Relaxed structures from a DFT study of Sn on Co's site at the basal ⟨a⟩ edge dislocation in Co (P63/mmc)

They can include metastable forms and reference structures, such as a clean host or a free molecule. Learned potentials proposed many of the starting structures, and made any amorphous part.

The defect in the dipole's cell (Co743Sn, net moment 1231.6 μB), relaxed in RPBE with the first 502 atoms held:
744
Lattice="39.1538 0 0 0.0682 24.4975 2.1788 0 0 8.7151" pbc="T T T"
Co 9.427 5.296 0.511
Co 12.111 5.293 0.528
Co 6.728 5.303 0.561
Co 14.832 5.261 0.603
Co 19.924 0.987 0.742
Co 17.309 1.12 0.718
Co 14.694 1.227 0.691
Co 6.795 1.272 0.68
Co 9.428 1.291 0.673
Co 12.07 1.279 0.676
Co 25.227 4.828 0.71
Co 22.678 4.904 0.705
Co 20.113 5.01 0.694
Co 17.511 5.135 0.667
Co 25.126 0.775 0.777
Co 22.529 0.862 0.76
Co 5.88 9.446 0.857
Co 10.704 9.447 0.927
Co 8.297 9.457 0.914
Co 13.114 9.45 0.887
Co 8.098 3.301 1.234
Co 10.758 3.294 1.22
Co 16.056 3.208 1.316
Co 13.414 3.287 1.257
Co 24.245 15.09 1.342
Co 23.881 2.838 1.432
Co 21.295 2.939 1.408
Co 18.688 3.068 1.37
Co 24.046 6.899 1.417
Co 21.556 6.989 1.432
Co 24.162 10.996 1.392
Co 21.711 11.099 1.433
Co 21.816 15.221 1.413
Co 19.091 7.109 1.463
Co 16.668 7.256 1.538
Co 19.27 11.233 1.478
Co 16.831 11.371 1.524
Co 19.377 15.364 1.459
Co 2.073 15.455 1.482
Co 4.541 15.55 1.504
Co 16.923 15.485 1.489
Co 7.018 15.61 1.521
Co 9.498 15.634 1.53
Co 11.977 15.621 1.527
Co 14.454 15.571 1.511
Co 7.053 11.51 1.598
Co 9.497 11.519 1.625
Co 11.937 11.513 1.614
Co 14.385 11.471 1.573
Co 7.105 7.394 1.748
Co 14.284 7.38 1.679
Co 9.499 7.357 1.81
Co 11.901 7.366 1.789
Co 29.078 17.145 2.542
Co 26.68 17.123 2.584
Co 31.478 17.118 2.581
Co 8.084 5.301 2.708
Co 10.768 5.293 2.689
Co 13.466 5.29 2.739
Co 26.629 12.991 2.748
Co 24.3 17.139 2.715
Co 33.857 17.119 2.71
Co 16.184 5.202 2.819
Co 24.104 8.946 2.848
Co 24.179 13.047 2.793
Co 21.736 13.16 2.842
Co 21.909 17.282 2.842
Co 36.248 17.255 2.838
Co 23.828 0.813 2.948
Co 21.228 0.921 2.93
Co 18.617 1.054 2.909
Co 5.487 1.244 2.867
Co 16.001 1.18 2.883
Co 8.109 1.286 2.854
Co 10.75 1.288 2.852
Co 13.384 1.26 2.861
Co 23.953 4.862 2.887
Co 21.398 4.954 2.88
Co 18.818 5.07 2.862
Co 21.639 9.041 2.872
Co 19.189 9.169 2.905
Co 19.297 13.301 2.887
Co 16.854 13.429 2.932
Co 19.474 17.422 2.902
Co 38.682 17.392 2.898
Co 2 17.507 2.923
Co 17 17.535 2.927
Co 4.494 17.596 2.936
Co 14.507 17.618 2.94
Co 6.996 17.656 2.944
Co 9.501 17.681 2.947
Co 12.005 17.668 2.946
Co 1.774 21.559 2.94
Co 17.234 21.588 2.938
Co 4.356 21.657 2.92
Co 6.929 21.723 2.91
Co 12.077 21.736 2.91
Co 14.652 21.68 2.919
Co 9.502 21.751 2.907
Co 26.424 0.747 2.964
Co 16.754 9.315 2.956
Co 14.325 9.43 3.032
Co 4.591 13.5 2.958
Co 14.402 13.522 2.971
Co 7.047 13.562 2.987
Co 9.499 13.581 2.998
Co 11.949 13.57 2.994
Co 22.46 21.324 3.022
Co 35.703 21.3 3.024
Co 38.328 21.434 2.974
Co 19.834 21.465 2.972
Co 9.501 9.449 3.107
Co 7.091 9.462 3.068
Co 11.908 9.45 3.091
Co 25.101 21.222 3.082
Co 27.752 21.205 3.129
Co 30.413 21.201 3.13
Co 33.064 21.208 3.083
Co 6.774 3.299 3.437
Co 9.428 3.297 3.399
Co 12.088 3.293 3.412
Co 27.871 15.05 3.433
Co 17.375 3.14 3.523
Co 14.736 3.26 3.465
Co 25.459 15.054 3.483
Co 25.169 2.801 3.617
Co 22.59 2.884 3.6
Co 19.995 3.001 3.57
Co 22.799 6.94 3.602
Co 20.319 7.046 3.622
Co 22.936 11.042 3.591
Co 25.389 10.961 3.555
Co 20.49 11.164 3.634
Co 23.031 15.149 3.56
Co 20.598 15.294 3.617
Co 3.142 19.59 3.646
Co 15.861 19.616 3.647
Co 5.689 19.667 3.643
Co 8.231 19.712 3.642
Co 10.772 19.718 3.642
Co 13.314 19.685 3.644
Co 21.213 23.411 3.63
Co 18.601 23.545 3.607
Co 3.012 23.633 3.595
Co 5.606 23.722 3.579
Co 13.402 23.739 3.573
Co 15.998 23.662 3.589
Co 8.2 23.768 3.565
Co 10.802 23.773 3.561
Co 17.873 7.18 3.671
Co 18.051 11.304 3.68
Co 15.61 11.429 3.727
Co 18.152 15.428 3.654
Co 3.305 15.506 3.672
Co 15.69 15.533 3.68
Co 5.779 15.585 3.692
Co 8.258 15.627 3.706
Co 10.738 15.632 3.709
Co 13.216 15.601 3.699
Co 34.491 19.244 3.732
Co 23.664 19.266 3.73
Co 21.01 19.397 3.677
Co 37.147 19.369 3.677
Co 0.583 19.487 3.654
Co 18.421 19.517 3.656
Co 26.449 23.228 3.676
Co 29.087 23.209 3.681
Co 23.829 23.294 3.657
Co 15.473 7.331 3.782
Co 5.828 11.487 3.755
Co 8.277 11.519 3.794
Co 10.717 11.517 3.803
Co 13.16 11.499 3.775
Co 26.388 19.205 3.81
Co 29.078 19.205 3.846
Co 31.767 19.197 3.812
Co 13.095 7.382 3.925
Co 8.299 7.373 3.97
Co 10.701 7.354 3.988
Co 27.876 17.14 4.731
Co 30.28 17.137 4.73
Co 25.489 17.111 4.819
Co 32.668 17.101 4.815
Co 6.728 5.302 4.919
Co 9.427 5.296 4.868
Co 12.111 5.294 4.886
Co 25.404 13.011 4.948
Co 14.694 1.227 5.049
Co 6.795 1.272 5.037
Co 9.428 1.291 5.031
Co 12.07 1.279 5.034
Co 17.511 5.135 5.024
Co 14.831 5.261 4.96
Co 25.342 8.911 5.017
Co 22.87 8.989 5.038
Co 22.956 13.097 4.997
Co 20.517 13.23 5.044
Co 23.109 17.205 4.966
Co 35.048 17.182 4.961
Co 25.126 0.775 5.135
Co 22.529 0.862 5.118
Co 19.924 0.987 5.099
Co 17.309 1.12 5.075
Co 25.227 4.828 5.067
Co 22.678 4.904 5.063
Co 20.113 5.01 5.052
Co 20.412 9.102 5.065
Co 17.97 9.241 5.106
Co 18.077 13.368 5.088
Co 15.628 13.481 5.131
Co 37.459 17.326 5.054
Co 20.697 17.355 5.057
Co 0.76 17.452 5.092
Co 18.241 17.482 5.096
Co 3.245 17.555 5.109
Co 5.744 17.63 5.119
Co 13.257 17.647 5.123
Co 15.755 17.58 5.113
Co 8.248 17.673 5.125
Co 10.753 17.679 5.126
Co 0.477 21.499 5.134
Co 18.531 21.53 5.132
Co 3.067 21.612 5.108
Co 15.941 21.639 5.106
Co 5.642 21.695 5.093
Co 8.215 21.742 5.087
Co 10.789 21.749 5.087
Co 13.364 21.713 5.092
Co 5.88 9.446 5.214
Co 15.539 9.382 5.171
Co 13.114 9.45 5.245
Co 5.819 13.536 5.153
Co 8.274 13.576 5.174
Co 10.724 13.579 5.176
Co 13.175 13.552 5.164
Co 34.384 21.243 5.232
Co 23.78 21.263 5.231
Co 21.144 21.395 5.174
Co 37.018 21.367 5.176
Co 10.704 9.447 5.285
Co 8.297 9.457 5.272
Co 26.425 21.207 5.288
Co 29.083 21.204 5.315
Co 31.741 21.198 5.289
Co 8.099 3.301 5.591
Co 10.759 3.294 5.577
Co 13.414 3.287 5.615
Co 26.667 15.046 5.632
Co 29.075 15.052 5.604
Co 18.688 3.068 5.727
Co 16.056 3.208 5.674
Co 24.162 10.996 5.749
Co 24.245 15.089 5.7
Co 6.902 23.75 5.75
Co 9.5 23.775 5.739
Co 12.103 23.761 5.744
Co 23.881 2.838 5.789
Co 21.295 2.939 5.766
Co 24.046 6.899 5.774
Co 21.556 6.989 5.789
Co 19.091 7.109 5.82
Co 21.711 11.099 5.791
Co 19.27 11.233 5.835
Co 21.816 15.221 5.771
Co 19.377 15.364 5.816
Co 2.073 15.455 5.839
Co 16.923 15.485 5.847
Co 38.447 19.429 5.842
Co 1.865 19.542 5.828
Co 19.71 19.459 5.843
Co 4.416 19.633 5.823
Co 17.138 19.57 5.829
Co 6.96 19.694 5.821
Co 9.501 19.72 5.82
Co 12.043 19.706 5.822
Co 14.587 19.655 5.824
Co 22.522 23.348 5.822
Co 25.137 23.254 5.847
Co 19.906 23.478 5.797
Co 17.298 23.608 5.777
Co 4.309 23.683 5.766
Co 14.7 23.706 5.76
Co 16.668 7.256 5.895
Co 16.831 11.371 5.882
Co 14.385 11.471 5.93
Co 4.541 15.55 5.861
Co 7.018 15.61 5.879
Co 9.498 15.634 5.888
Co 11.977 15.621 5.884
Co 14.454 15.571 5.869
Co 22.325 19.331 5.877
Co 35.831 19.305 5.878
Co 27.766 23.214 5.859
Co 14.284 7.38 6.036
Co 7.053 11.51 5.956
Co 9.497 11.519 5.982
Co 11.937 11.513 5.972
Co 25.026 19.218 5.951
Co 27.737 19.205 6.015
Co 30.42 19.202 6.016
Co 33.129 19.204 5.953
Co 7.105 7.393 6.106
Co 11.901 7.366 6.147
Co 9.498 7.357 6.167
Co 26.68 17.123 6.941
Co 29.078 17.146 6.9
Co 31.477 17.117 6.939
Co 10.768 5.293 7.047
Co 8.084 5.301 7.065
Co 13.467 5.29 7.097
Co 26.629 12.991 7.106
Co 24.3 17.137 7.073
Co 33.857 17.12 7.067
Co 5.487 1.244 7.225
Co 16.001 1.18 7.24
Co 8.109 1.286 7.211
Co 10.75 1.288 7.21
Co 13.385 1.26 7.218
Co 23.953 4.862 7.244
Co 21.398 4.954 7.237
Co 18.818 5.07 7.22
Co 16.184 5.202 7.176
Co 24.104 8.946 7.205
Co 21.639 9.041 7.229
Co 24.179 13.047 7.151
Co 21.736 13.16 7.199
Co 19.297 13.3 7.245
Co 21.909 17.282 7.2
Co 36.248 17.255 7.195
Co 26.424 0.747 7.322
Co 23.828 0.813 7.305
Co 21.228 0.921 7.288
Co 18.617 1.054 7.266
Co 19.189 9.169 7.262
Co 16.754 9.314 7.314
Co 16.854 13.429 7.289
Co 4.591 13.5 7.315
Co 14.402 13.522 7.328
Co 7.047 13.562 7.345
Co 19.474 17.422 7.259
Co 38.682 17.392 7.256
Co 2 17.507 7.28
Co 17.001 17.535 7.285
Co 4.494 17.596 7.293
Co 14.507 17.618 7.297
Co 6.996 17.656 7.302
Co 9.501 17.681 7.305
Co 12.005 17.668 7.304
Co 38.328 21.434 7.332
Co 19.834 21.465 7.33
Co 1.774 21.558 7.298
Co 17.234 21.588 7.296
Co 4.356 21.658 7.278
Co 6.929 21.723 7.268
Co 12.077 21.736 7.267
Co 14.652 21.68 7.276
Co 9.502 21.751 7.265
Co 14.325 9.43 7.389
Co 7.091 9.461 7.426
Co 11.908 9.45 7.449
Co 9.499 13.581 7.356
Co 11.949 13.57 7.351
Co 25.101 21.222 7.439
Co 33.064 21.208 7.441
Co 22.461 21.324 7.38
Co 35.703 21.3 7.382
Co 9.501 9.449 7.464
Co 27.753 21.205 7.486
Co 30.413 21.201 7.487
Co 6.773 3.299 7.794
Co 9.428 3.296 7.756
Co 12.088 3.293 7.769
Co 14.736 3.26 7.823
Co 25.459 15.055 7.841
Co 27.871 15.051 7.79
Co 19.995 3.001 7.927
Co 17.375 3.14 7.881
Co 22.936 11.042 7.948
Co 25.389 10.961 7.912
Co 23.031 15.149 7.917
Co 5.605 23.722 7.937
Co 13.402 23.739 7.93
Co 15.998 23.662 7.947
Co 8.2 23.768 7.922
Co 10.802 23.773 7.919
Co 25.169 2.801 7.975
Co 22.59 2.884 7.958
Co 22.799 6.94 7.959
Co 20.319 7.046 7.98
Co 17.873 7.18 8.028
Co 20.49 11.164 7.992
Co 18.051 11.304 8.037
Co 20.598 15.294 7.975
Co 18.152 15.428 8.011
Co 3.305 15.506 8.03
Co 15.69 15.532 8.037
Co 5.779 15.585 8.049
Co 21.01 19.397 8.035
Co 37.147 19.368 8.035
Co 0.583 19.487 8.012
Co 18.421 19.517 8.013
Co 3.142 19.59 8.003
Co 15.861 19.616 8.005
Co 5.689 19.667 8
Co 8.231 19.712 7.999
Co 10.772 19.718 8
Co 13.314 19.685 8.001
Co 26.449 23.228 8.033
Co 29.087 23.209 8.039
Co 23.829 23.294 8.014
Co 21.214 23.411 7.987
Co 18.601 23.545 7.965
Co 3.012 23.633 7.953
Co 15.473 7.33 8.139
Co 15.61 11.429 8.085
Co 5.828 11.487 8.112
Co 13.16 11.5 8.132
Co 8.258 15.627 8.063
Co 10.738 15.632 8.067
Co 13.216 15.601 8.056
Co 34.491 19.245 8.09
Co 23.664 19.265 8.088
Co 8.276 11.519 8.152
Co 10.717 11.517 8.16
Co 26.389 19.205 8.168
Co 29.079 19.205 8.204
Co 31.768 19.196 8.169
Co 8.298 7.372 8.327
Co 10.701 7.354 8.346
Co 13.095 7.382 8.282
Co 27.876 17.14 9.089
Co 30.281 17.137 9.088
Co 25.489 17.112 9.176
Co 32.668 17.101 9.172
Co 25.404 13.012 9.306
Co 23.109 17.205 9.323
Co 35.048 17.182 9.318
Co 25.342 8.911 9.374
Co 22.87 8.989 9.395
Co 20.412 9.102 9.423
Co 22.956 13.097 9.354
Co 20.517 13.23 9.401
Co 18.077 13.368 9.446
Co 37.459 17.326 9.411
Co 20.697 17.355 9.415
Co 0.76 17.452 9.449
Co 5.642 21.695 9.45
Co 8.215 21.742 9.444
Co 10.789 21.749 9.444
Co 13.364 21.713 9.449
Co 17.97 9.241 9.464
Co 15.539 9.382 9.529
Co 5.819 13.536 9.511
Co 15.628 13.481 9.489
Co 8.274 13.576 9.531
Co 10.724 13.579 9.534
Co 13.175 13.551 9.521
Co 18.241 17.482 9.453
Co 3.245 17.555 9.466
Co 5.744 17.63 9.477
Co 13.257 17.647 9.48
Co 15.755 17.58 9.471
Co 8.248 17.673 9.482
Co 10.753 17.679 9.484
Co 21.144 21.395 9.532
Co 37.018 21.367 9.533
Co 0.477 21.499 9.492
Co 18.531 21.53 9.49
Co 3.066 21.612 9.465
Co 15.941 21.639 9.463
Co 26.425 21.207 9.645
Co 31.741 21.198 9.647
Co 34.384 21.243 9.589
Co 23.78 21.263 9.588
Co 29.083 21.204 9.672
Co 26.667 15.047 9.99
Co 29.075 15.052 9.961
Co 17.298 23.608 10.134
Co 4.309 23.683 10.124
Co 6.902 23.75 10.108
Co 14.7 23.706 10.117
Co 9.5 23.776 10.097
Co 12.103 23.761 10.102
Co 22.325 19.33 10.234
Co 35.831 19.305 10.236
Co 38.447 19.429 10.2
Co 1.865 19.542 10.185
Co 19.71 19.459 10.2
Co 4.416 19.632 10.18
Co 17.138 19.57 10.187
Co 6.96 19.694 10.178
Co 9.501 19.72 10.178
Co 12.043 19.706 10.179
Co 14.587 19.655 10.181
Co 27.766 23.214 10.216
Co 22.522 23.348 10.18
Co 25.137 23.254 10.204
Co 19.906 23.478 10.154
Co 25.026 19.219 10.308
Co 33.129 19.204 10.31
Co 27.738 19.205 10.373
Co 30.42 19.201 10.373
Co 4.017 5.225 0.643
Co 38.119 0.942 0.75
Co 1.572 1.082 0.726
Co 4.183 1.2 0.7
Co 27.763 4.784 0.712
Co 30.302 4.778 0.713
Co 32.844 4.815 0.719
Co 37.959 4.981 0.713
Co 1.387 5.097 0.687
Co 27.722 0.729 0.791
Co 30.324 0.723 0.793
Co 32.919 0.747 0.784
Co 35.516 0.831 0.771
Co 35.4 4.79 0.772
Co 2.821 3.165 1.348
Co 5.455 3.277 1.289
Co 29.027 2.746 1.449
Co 26.454 2.772 1.444
Co 31.6 2.762 1.448
Co 34.168 2.804 1.449
Co 36.768 2.895 1.433
Co 0.203 3.029 1.394
Co 26.54 6.841 1.411
Co 29.036 6.818 1.408
Co 31.529 6.834 1.414
Co 39.059 7.077 1.449
Co 26.613 10.938 1.365
Co 29.061 10.92 1.356
Co 31.512 10.932 1.363
Co 33.961 11.001 1.399
Co 36.433 11.092 1.435
Co 36.336 15.199 1.409
Co 34.01 6.883 1.501
Co 36.601 6.968 1.508
Co 2.34 7.208 1.495
Co 38.876 11.201 1.464
Co 2.163 11.334 1.507
Co 38.776 15.336 1.453
Co 4.733 7.352 1.606
Co 4.604 11.449 1.552
Co 29.069 12.982 2.728
Co 31.51 12.987 2.745
Co 2.693 5.162 2.847
Co 5.369 5.28 2.782
Co 26.577 8.888 2.83
Co 29.053 8.866 2.822
Co 31.533 8.884 2.829
Co 33.962 13.041 2.797
Co 36.409 13.145 2.844
Co 36.815 0.886 2.943
Co 0.269 1.016 2.916
Co 2.878 1.146 2.892
Co 26.494 4.802 2.889
Co 29.032 4.778 2.891
Co 31.573 4.792 2.892
Co 34.116 4.837 2.916
Co 36.68 4.922 2.913
Co 0.092 5.038 2.876
Co 34.012 8.944 2.867
Co 36.494 9.03 2.887
Co 38.951 9.139 2.892
Co 2.24 9.271 2.932
Co 38.85 13.271 2.879
Co 2.14 13.397 2.918
Co 29.023 0.722 2.973
Co 31.622 0.734 2.967
Co 34.219 0.787 2.959
Co 4.669 9.404 2.996
Co 30.277 15.048 3.432
Co 4.137 3.23 3.498
Co 27.838 10.924 3.537
Co 30.286 10.922 3.536
Co 32.688 15.047 3.479
Co 30.313 2.749 3.627
Co 27.74 2.754 3.626
Co 32.883 2.778 3.624
Co 35.465 2.855 3.615
Co 38.06 2.96 3.589
Co 1.509 3.097 3.551
Co 27.788 6.825 3.587
Co 30.288 6.821 3.588
Co 25.292 6.865 3.591
Co 32.787 6.856 3.598
Co 35.308 6.923 3.613
Co 37.819 7.021 3.617
Co 1.124 7.14 3.643
Co 32.738 10.96 3.555
Co 35.2 11.032 3.589
Co 37.656 11.145 3.626
Co 35.119 15.132 3.554
Co 37.555 15.269 3.611
Co 0.846 15.397 3.647
Co 36.957 23.379 3.637
Co 0.414 23.507 3.615
Co 3.541 7.281 3.719
Co 0.943 11.268 3.664
Co 3.382 11.397 3.708
Co 31.722 23.214 3.679
Co 34.342 23.271 3.663
Co 5.921 7.396 3.86
Co 27.849 12.984 4.912
Co 30.287 12.982 4.91
Co 32.731 13.01 4.946
Co 1.391 5.098 5.043
Co 4.018 5.225 4.999
Co 27.814 8.873 5.003
Co 30.288 8.872 5.003
Co 32.761 8.913 5.013
Co 35.253 8.976 5.043
Co 35.186 13.091 4.996
Co 37.632 13.209 5.039
Co 27.721 0.729 5.149
Co 30.321 0.723 5.149
Co 32.916 0.751 5.14
Co 35.517 0.826 5.128
Co 38.124 0.946 5.106
Co 1.575 1.083 5.082
Co 4.184 1.2 5.057
Co 27.762 4.784 5.069
Co 30.298 4.777 5.07
Co 32.829 4.807 5.068
Co 35.396 4.882 5.082
Co 37.975 4.976 5.059
Co 37.734 9.086 5.055
Co 1.024 9.204 5.089
Co 3.456 9.342 5.138
Co 0.918 13.335 5.077
Co 3.365 13.453 5.117
Co 5.455 3.277 5.646
Co 31.48 15.043 5.63
Co 2.822 3.165 5.705
Co 34.002 6.885 5.708
Co 36.61 6.969 5.716
Co 26.613 10.938 5.722
Co 29.06 10.922 5.714
Co 31.51 10.939 5.722
Co 33.967 11.001 5.74
Co 33.903 15.077 5.694
Co 29.025 2.745 5.806
Co 26.454 2.772 5.801
Co 31.598 2.756 5.806
Co 34.171 2.801 5.786
Co 36.764 2.894 5.769
Co 0.206 3.025 5.752
Co 26.539 6.84 5.767
Co 29.034 6.817 5.765
Co 31.521 6.833 5.765
Co 39.066 7.077 5.803
Co 36.429 11.093 5.778
Co 38.878 11.207 5.824
Co 36.335 15.198 5.765
Co 38.775 15.335 5.81
Co 35.649 23.318 5.827
Co 38.263 23.442 5.803
Co 1.715 23.572 5.783
Co 2.342 7.209 5.852
Co 2.163 11.335 5.864
Co 4.604 11.449 5.91
Co 30.407 23.207 5.86
Co 33.034 23.235 5.85
Co 4.734 7.352 5.962
Co 5.368 5.28 7.14
Co 29.068 12.983 7.086
Co 31.507 12.992 7.102
Co 33.959 13.044 7.148
Co 2.879 1.145 7.249
Co 34.07 4.744 7.231
Co 26.493 4.801 7.247
Co 29.028 4.776 7.249
Co 31.556 4.783 7.249
Co 36.731 4.841 7.227
Co 0.11 5.032 7.234
Co 2.696 5.161 7.206
Co 26.575 8.888 7.187
Co 29.048 8.867 7.181
Co 31.518 8.889 7.187
Co 33.976 9.031 7.183
Co 36.523 9.118 7.208
Co 36.41 13.146 7.196
Co 38.852 13.273 7.237
Co 29.021 0.72 7.33
Co 31.618 0.728 7.323
Co 34.214 0.784 7.311
Co 36.821 0.884 7.294
Co 0.273 1.011 7.271
Co 38.964 9.145 7.252
Co 2.245 9.272 7.29
Co 2.141 13.398 7.276
Co 4.67 9.405 7.354
Co 30.276 15.05 7.789
Co 32.689 15.047 7.838
Co 1.513 3.092 7.91
Co 4.137 3.229 7.856
Co 27.782 6.824 7.945
Co 30.276 6.82 7.945
Co 25.29 6.865 7.949
Co 32.705 6.853 7.948
Co 27.836 10.925 7.895
Co 30.282 10.926 7.894
Co 32.729 10.969 7.915
Co 35.196 11.054 7.947
Co 35.119 15.133 7.913
Co 30.309 2.744 7.986
Co 27.739 2.753 7.984
Co 32.875 2.768 7.987
Co 35.468 2.84 7.967
Co 38.069 2.953 7.951
Sn 35.305 6.915 7.963
Co 37.895 7.021 7.972
Co 1.136 7.141 8.002
Co 37.66 11.152 7.986
Co 0.946 11.27 8.022
Co 37.554 15.267 7.97
Co 0.846 15.398 8.005
Co 31.723 23.214 8.036
Co 34.342 23.27 8.019
Co 36.957 23.378 7.993
Co 0.414 23.507 7.971
Co 3.549 7.281 8.078
Co 3.384 11.398 8.066
Co 5.922 7.397 8.218
Co 27.849 12.984 9.27
Co 30.289 12.982 9.269
Co 32.735 13.013 9.305
Co 27.815 8.872 9.361
Co 30.293 8.871 9.361
Co 32.776 8.902 9.377
Co 35.254 9.072 9.444
Co 37.724 9.074 9.42
Co 1.021 9.204 9.447
Co 35.187 13.09 9.358
Co 37.63 13.213 9.398
Co 0.917 13.335 9.435
Co 3.454 9.341 9.497
Co 3.365 13.453 9.475
Co 31.48 15.044 9.988
Co 33.903 15.077 10.053
Co 1.716 23.571 10.141
Co 30.406 23.206 10.219
Co 33.034 23.235 10.209
Co 35.649 23.32 10.186
Co 38.264 23.442 10.161
